Relaxed structures: F-43m SiC(110) on P-3m1 BaMg2P2(0001)

7 cells of SiC(110) on 6 of BaMg2P2(0001), with [001] along [11-20]; the film is strained by +5.0% and +0.0% in the plane and −0.1% along its normal. The learned potential PET-MAD placed the film on the substrate, for up to three pairs of terminations. DFT then relaxed up to 6 Å on each side of the interface, with the rest of the substrate held and the rest of the film rigid, and the same atoms of each slab alone.

The interface (18 Ba, 84 C, 36 Mg, 36 P and 84 Si atoms), relaxed in r2SCAN+rVV10:
258
Lattice="4.35 0 0 0 22.6034 0 0 0 53.76" pbc="T T F"
Mg 2.169 1.257 7.169
Mg 4.344 5.025 7.169
Mg 2.169 8.792 7.169
Mg 4.344 12.559 7.169
Mg 2.169 16.326 7.169
Mg 4.344 20.094 7.169
P 4.346 2.511 7.721
P 2.171 6.279 7.721
P 4.346 10.046 7.721
P 2.171 13.813 7.721
P 4.346 17.58 7.721
P 2.171 21.348 7.721
Ba 0.001 0.003 9.902
Ba 2.176 3.77 9.902
Ba 0.001 7.538 9.902
Ba 2.176 11.305 9.902
Ba 0.001 15.072 9.902
Ba 2.176 18.839 9.902
P 2.175 1.256 11.987
P 0 5.023 11.987
P 2.175 8.79 11.987
P 0 12.557 11.987
P 2.175 16.325 11.987
P 0 20.092 11.987
Mg 0 2.511 12.746
Mg 2.175 6.279 12.746
Mg 0 10.046 12.746
Mg 2.175 13.813 12.746
Mg 0 17.58 12.746
Mg 2.175 21.348 12.746
Mg 2.175 1.256 14.603
Mg 0 5.023 14.603
Mg 2.175 8.79 14.603
Mg 0 12.557 14.603
Mg 2.175 16.325 14.603
Mg 0 20.092 14.603
P 0 2.511 15.362
P 2.175 6.279 15.362
P 0 10.046 15.362
P 2.175 13.813 15.362
P 0 17.58 15.362
P 2.175 21.348 15.362
Ba 0 0 17.464
Ba 2.175 3.767 17.464
Ba 0 7.534 17.464
Ba 2.175 11.302 17.464
Ba 0 15.069 17.464
Ba 2.175 18.836 17.464
P 2.175 1.256 19.565
P 0 5.023 19.565
P 2.175 8.79 19.565
P 0 12.557 19.565
P 2.175 16.325 19.565
P 0 20.092 19.565
Mg 0 2.511 20.324
Mg 2.175 6.279 20.324
Mg 0 10.046 20.324
Mg 2.175 13.813 20.324
Mg 0 17.58 20.324
Mg 2.175 21.348 20.324
Mg 2.175 1.256 22.181
Mg 0 5.023 22.181
Mg 2.175 8.79 22.181
Mg 0 12.557 22.181
Mg 2.175 16.325 22.181
Mg 0 20.092 22.181
P 0 2.511 22.94
P 2.175 6.279 22.94
P 0 10.046 22.94
P 2.175 13.813 22.94
P 0 17.58 22.94
P 2.175 21.348 22.94
Ba 4.297 7.551 24.971
Ba 2.182 11.294 25.028
Ba 0.041 14.972 24.985
Ba 2.116 18.705 24.997
Ba 4.309 0.126 25.143
Ba 2.209 3.86 25.077
P 2.386 16.166 26.841
P 2.784 9.155 27.187
P 3.108 1.987 27.398
P 3.809 5.62 27.448
P 3.865 12.592 27.449
P 3.703 19.607 27.512
Mg 1.548 7.01 27.823
Mg 1.641 13.936 27.786
Mg 0.437 17.227 28.023
Mg 0.754 3.431 28.115
Mg 0.652 10.4 28.057
Mg 1.403 20.878 28.068
Si 2.814 2.471 29.794
C 1.899 4.109 29.817
Si 2.895 5.713 29.785
C 1.935 7.357 29.837
Si 2.769 9.028 29.767
C 1.885 10.704 29.81
Si 2.885 12.318 29.771
C 1.837 17.255 29.818
C 1.838 0.894 29.877
C 1.936 13.967 29.858
Si 2.832 18.869 29.867
Si 2.717 15.609 29.96
C 1.888 20.424 30.005
Si 2.725 22.004 30.199
C 4.059 9.05 31.215
C 4.043 2.558 31.282
Si 0.781 4.168 31.292
C 4.068 5.772 31.271
Si 0.769 7.399 31.257
Si 0.772 10.686 31.284
C 4.055 12.307 31.266
Si 0.75 13.924 31.278
C 4.051 15.583 31.279
Si 0.748 17.204 31.339
C 4.028 18.782 31.332
Si 0.741 0.974 31.354
Si 0.728 20.375 31.41
C 4.057 21.978 31.423
Si 2.933 5.814 32.827
C 1.855 7.433 32.837
Si 2.93 9.05 32.81
C 1.859 10.675 32.848
Si 2.925 12.293 32.829
C 1.844 13.923 32.848
C 1.85 0.995 32.903
Si 2.929 2.6 32.854
C 1.858 4.197 32.864
Si 2.912 15.534 32.865
C 1.85 17.153 32.882
Si 2.911 18.76 32.889
C 1.843 20.364 32.931
Si 2.899 21.988 32.948
Si 0.75 1.008 34.418
C 4.034 2.606 34.396
Si 0.756 4.223 34.393
C 4.032 5.831 34.382
Si 0.761 7.444 34.379
C 4.034 9.061 34.37
Si 0.759 10.674 34.382
C 4.029 12.295 34.38
Si 0.753 13.902 34.391
C 4.032 15.526 34.39
Si 0.749 17.137 34.409
C 4.03 18.748 34.405
Si 0.743 20.359 34.436
C 4.041 21.981 34.428
C 1.855 0.991 35.937
Si 2.926 2.606 35.938
C 1.855 4.22 35.937
Si 2.926 5.835 35.938
C 1.855 7.449 35.937
Si 2.926 9.064 35.938
C 1.855 10.678 35.937
Si 2.926 12.293 35.938
C 1.855 13.907 35.937
Si 2.926 15.522 35.938
C 1.855 17.136 35.937
Si 2.926 18.751 35.938
C 1.855 20.365 35.937
Si 2.926 21.98 35.938
Si 0.751 0.991 37.474
C 4.03 2.605 37.474
Si 0.751 4.22 37.474
C 4.03 5.835 37.474
Si 0.751 7.449 37.474
C 4.03 9.063 37.474
Si 0.751 10.678 37.474
C 4.03 12.293 37.474
Si 0.751 13.907 37.474
C 4.03 15.522 37.474
Si 0.751 17.136 37.474
C 4.03 18.751 37.474
Si 0.751 20.365 37.474
C 4.03 21.98 37.474
C 1.855 0.991 39.011
Si 2.926 2.606 39.011
C 1.855 4.22 39.011
Si 2.926 5.835 39.011
C 1.855 7.449 39.011
Si 2.926 9.064 39.011
C 1.855 10.678 39.011
Si 2.926 12.293 39.011
C 1.855 13.907 39.011
Si 2.926 15.522 39.011
C 1.855 17.136 39.011
Si 2.926 18.751 39.011
C 1.855 20.365 39.011
Si 2.926 21.98 39.011
Si 0.751 0.991 40.548
C 4.03 2.605 40.547
Si 0.751 4.22 40.548
C 4.03 5.835 40.547
Si 0.751 7.449 40.548
C 4.03 9.063 40.547
Si 0.751 10.678 40.548
C 4.03 12.293 40.547
Si 0.751 13.907 40.548
C 4.03 15.522 40.547
Si 0.751 17.136 40.548
C 4.03 18.751 40.547
Si 0.751 20.365 40.548
C 4.03 21.98 40.547
C 1.859 0.988 42.083
Si 2.929 2.603 42.084
C 1.859 4.217 42.083
Si 2.929 5.832 42.084
C 1.859 7.446 42.083
Si 2.929 9.061 42.084
C 1.859 10.675 42.083
Si 2.929 12.29 42.084
C 1.859 13.904 42.083
Si 2.929 15.519 42.084
C 1.859 17.133 42.083
Si 2.929 18.748 42.084
C 1.859 20.362 42.083
Si 2.929 21.977 42.084
Si 0.75 0.988 43.598
C 4.025 2.602 43.621
Si 0.75 4.217 43.598
C 4.025 5.831 43.621
Si 0.75 7.446 43.598
C 4.025 9.06 43.621
Si 0.75 10.675 43.598
C 4.025 12.29 43.621
Si 0.75 13.904 43.598
C 4.025 15.519 43.621
Si 0.75 17.133 43.598
C 4.025 18.748 43.621
Si 0.75 20.362 43.598
C 4.025 21.977 43.621
C 1.889 0.99 45.179
Si 2.929 2.603 45.199
C 1.889 4.219 45.179
Si 2.929 5.832 45.199
C 1.889 7.448 45.179
Si 2.929 9.061 45.199
C 1.889 10.677 45.179
Si 2.929 12.29 45.199
C 1.889 13.906 45.179
Si 2.929 15.519 45.199
C 1.889 17.135 45.179
Si 2.929 18.749 45.199
C 1.889 20.364 45.179
Si 2.929 21.978 45.199
Si 0.527 0.993 46.436
Si 0.527 4.222 46.436
Si 0.527 7.451 46.436
Si 0.527 10.68 46.436
Si 0.527 13.909 46.436
Si 0.527 17.138 46.436
Si 0.527 20.367 46.436
C 4.107 2.605 46.634
C 4.107 5.834 46.634
C 4.107 9.063 46.634
C 4.107 12.292 46.634
C 4.107 15.521 46.634
C 4.107 18.75 46.634
C 4.107 21.979 46.634

The strained slab of F-43m SiC(110) alone (84 C and 84 Si atoms), relaxed in r2SCAN+rVV10:
168
Lattice="4.35 0 0 0 22.6034 0 0 0 30.24" pbc="T T F"
C 1.909 1 6.708
C 1.909 4.229 6.707
C 1.908 7.459 6.707
C 1.909 10.689 6.707
C 1.907 13.917 6.706
C 1.908 17.144 6.706
C 1.909 20.373 6.707
Si 2.702 2.614 6.909
Si 2.701 5.845 6.908
Si 2.701 9.074 6.908
Si 2.702 12.303 6.908
Si 2.703 15.53 6.908
Si 2.701 18.758 6.908
Si 2.702 21.988 6.91
Si 0.742 0.999 8.15
Si 0.742 4.23 8.149
Si 0.74 7.458 8.148
Si 0.743 10.687 8.149
Si 0.742 13.915 8.149
Si 0.742 17.144 8.148
Si 0.743 20.373 8.15
C 4.051 2.615 8.179
C 4.049 5.843 8.179
C 4.05 9.073 8.178
C 4.05 12.301 8.179
C 4.051 15.53 8.178
C 4.05 18.759 8.178
C 4.051 21.988 8.18
C 1.832 1 9.739
C 1.832 4.231 9.739
C 1.829 7.458 9.739
Si 2.907 9.072 9.749
C 1.832 10.687 9.739
C 1.831 13.916 9.739
C 1.831 17.144 9.739
C 1.833 20.372 9.739
Si 2.907 2.615 9.75
Si 2.907 5.846 9.751
Si 2.907 12.302 9.75
Si 2.908 15.53 9.75
Si 2.908 18.758 9.751
Si 2.907 21.988 9.751
Si 0.744 0.999 11.273
C 4.021 2.613 11.276
Si 0.743 4.228 11.274
C 4.022 5.843 11.277
Si 0.743 7.458 11.274
C 4.02 9.072 11.276
Si 0.743 10.687 11.273
C 4.021 12.3 11.277
Si 0.743 13.915 11.273
C 4.022 15.53 11.277
Si 0.744 17.144 11.274
C 4.022 18.759 11.277
Si 0.743 20.373 11.274
C 4.022 21.988 11.277
C 1.841 0.999 12.815
Si 2.913 2.614 12.815
C 1.841 4.228 12.815
Si 2.913 5.843 12.815
C 1.841 7.457 12.815
Si 2.913 9.072 12.815
C 1.841 10.686 12.815
Si 2.913 12.301 12.815
C 1.841 13.915 12.815
Si 2.913 15.53 12.815
C 1.841 17.144 12.815
Si 2.913 18.759 12.815
C 1.841 20.373 12.815
Si 2.913 21.988 12.815
Si 0.738 0.999 14.352
C 4.016 2.613 14.352
Si 0.738 4.228 14.352
C 4.016 5.843 14.352
Si 0.738 7.457 14.352
C 4.016 9.071 14.352
Si 0.738 10.686 14.352
C 4.016 12.301 14.352
Si 0.738 13.915 14.352
C 4.016 15.53 14.352
Si 0.738 17.144 14.352
C 4.016 18.759 14.352
Si 0.738 20.373 14.352
C 4.016 21.988 14.352
C 1.841 0.999 15.888
Si 2.913 2.614 15.889
C 1.841 4.228 15.888
Si 2.913 5.843 15.889
C 1.841 7.457 15.888
Si 2.913 9.072 15.889
C 1.841 10.686 15.888
Si 2.913 12.301 15.889
C 1.841 13.915 15.888
Si 2.913 15.53 15.889
C 1.841 17.144 15.888
Si 2.913 18.759 15.889
C 1.841 20.373 15.888
Si 2.913 21.988 15.889
Si 0.738 0.999 17.426
C 4.016 2.613 17.425
Si 0.738 4.228 17.426
C 4.016 5.843 17.425
Si 0.738 7.457 17.426
C 4.016 9.071 17.425
Si 0.738 10.686 17.426
C 4.016 12.301 17.425
Si 0.738 13.915 17.426
C 4.016 15.53 17.425
Si 0.738 17.144 17.426
C 4.016 18.759 17.425
Si 0.738 20.373 17.426
C 4.016 21.988 17.425
C 1.846 0.996 18.961
Si 2.916 2.611 18.961
C 1.846 4.225 18.961
Si 2.916 5.84 18.961
C 1.846 7.454 18.961
Si 2.916 9.069 18.961
C 1.846 10.683 18.961
Si 2.916 12.298 18.961
C 1.846 13.912 18.961
Si 2.916 15.527 18.961
C 1.846 17.141 18.961
Si 2.916 18.756 18.961
C 1.846 20.37 18.961
Si 2.916 21.985 18.961
Si 0.736 0.996 20.476
C 4.011 2.61 20.499
Si 0.736 4.225 20.476
C 4.011 5.839 20.499
Si 0.736 7.454 20.476
C 4.011 9.069 20.499
Si 0.736 10.683 20.476
C 4.011 12.297 20.499
Si 0.736 13.912 20.476
C 4.011 15.527 20.499
Si 0.736 17.141 20.476
C 4.011 18.756 20.499
Si 0.736 20.37 20.476
C 4.011 21.985 20.499
C 1.876 0.998 22.056
Si 2.915 2.611 22.076
C 1.876 4.227 22.056
Si 2.915 5.84 22.076
C 1.876 7.456 22.056
Si 2.915 9.069 22.076
C 1.876 10.685 22.056
Si 2.915 12.298 22.076
C 1.876 13.914 22.056
Si 2.915 15.527 22.076
C 1.876 17.143 22.056
Si 2.915 18.757 22.076
C 1.876 20.372 22.056
Si 2.915 21.986 22.076
Si 0.513 1.001 23.313
Si 0.513 4.23 23.313
Si 0.513 7.459 23.313
Si 0.513 10.688 23.313
Si 0.513 13.917 23.313
Si 0.513 17.146 23.313
Si 0.513 20.375 23.313
C 4.093 2.613 23.511
C 4.093 5.842 23.511
C 4.093 9.071 23.511
C 4.093 12.3 23.511
C 4.093 15.529 23.511
C 4.093 18.758 23.511
C 4.093 21.987 23.511
